Relaxed structures: P-3m1 TiTe2(0001) on Im-3m W(111)

4 cells of TiTe2(0001) on 3 of W(111), with [2-1-10] along [1-21]; the film is strained by +2.3% and +2.3% in the plane and −2.8% along its normal. The learned potential PET-MAD placed the film on the substrate, for up to three pairs of terminations. DFT then relaxed up to 6 Å on each side of the interface, with the rest of the substrate held and the rest of the film rigid, and the same atoms of each slab alone.

The interface (16 Te, 8 Ti and 39 W atoms), relaxed in r2SCAN+rVV10:
63
Lattice="0 7.7376 0 -6.7009 -3.8688 0 0 0 35.84" pbc="T T F"
W -4.463 -0.004 6.75
W -6.696 3.865 6.75
W -2.229 3.865 6.75
W -6.694 1.286 7.48
W -2.227 1.286 7.48
W -4.461 5.154 7.48
W -6.697 -1.295 8.268
W -4.463 2.573 8.268
W -2.229 6.442 8.268
W -4.463 -0.002 9.238
W -6.697 3.867 9.238
W -2.23 3.867 9.238
W -6.698 1.288 10.153
W -2.231 1.288 10.153
W -4.464 5.157 10.153
W -6.699 -1.29 11.063
W -4.465 2.579 11.063
W -2.232 6.447 11.063
W -4.467 0 11.986
W 0 0 11.986
W -2.234 3.869 11.986
W -4.473 -2.574 12.917
W -6.695 1.292 12.917
W -2.234 1.283 12.917
W -6.694 -1.295 13.808
W -2.233 -1.28 13.804
W -4.476 2.577 13.804
W -4.466 0 14.74
W -2.234 3.869 14.656
W -6.7 3.868 14.751
W -2.231 1.304 15.649
W -4.458 5.148 15.648
W -0.013 5.156 15.65
W -2.221 -1.283 16.511
W -4.478 2.585 16.511
W -0.003 2.568 16.514
W -2.238 3.872 17.195
W -4.468 -0.002 17.331
W 0 0 17.433
Te -5.639 -1.851 19.219
Te -2.281 -0.112 19.217
Te -5.473 1.938 19.215
Te -2.226 3.845 19.797
Ti -6.696 3.855 20.99
Ti -3.468 -1.788 21.129
Ti -6.485 0.026 21.128
Ti -3.437 1.723 21.13
Te -1.085 1.894 22.637
Te -4.506 3.841 22.645
Te -1.103 5.832 22.645
Te -4.463 -0.023 22.931
Te -5.58 -1.948 25.932
Te -2.229 -0.013 25.932
Te -5.58 1.921 25.932
Te -2.229 3.856 25.932
Ti -6.697 -0.029 27.595
Ti -3.347 1.906 27.595
Ti -6.697 3.84 27.595
Ti -3.347 5.775 27.595
Te -4.466 -0.017 29.263
Te -1.116 1.917 29.263
Te -4.466 3.851 29.263
Te -1.116 5.786 29.263

The strained slab of P-3m1 TiTe2(0001) alone (16 Te and 8 Ti atoms), relaxed in r2SCAN+rVV10:
24
Lattice="0 7.7376 0 -6.7009 -3.8688 0 0 0 23.04" pbc="T T F"
Te -5.587 -1.961 6.53
Te -2.236 -0.026 6.53
Te -5.587 1.907 6.53
Te -2.237 3.844 6.53
Ti -6.7 -0.019 8.204
Ti -3.351 1.908 8.203
Ti -3.35 5.775 8.204
Ti -0.001 7.719 8.204
Te -4.467 -0.021 9.858
Te -1.117 1.912 9.858
Te -4.467 3.848 9.858
Te -1.117 5.781 9.858
Te -5.578 -1.947 13.038
Te -2.228 -0.013 13.038
Te -5.578 1.922 13.038
Te -2.228 3.856 13.038
Ti -6.696 -0.028 14.7
Ti -3.345 1.906 14.7
Ti -6.696 3.841 14.7
Ti -3.345 5.775 14.7
Te -4.465 -0.017 16.369
Te -1.114 1.918 16.369
Te -4.465 3.852 16.369
Te -1.114 5.786 16.369
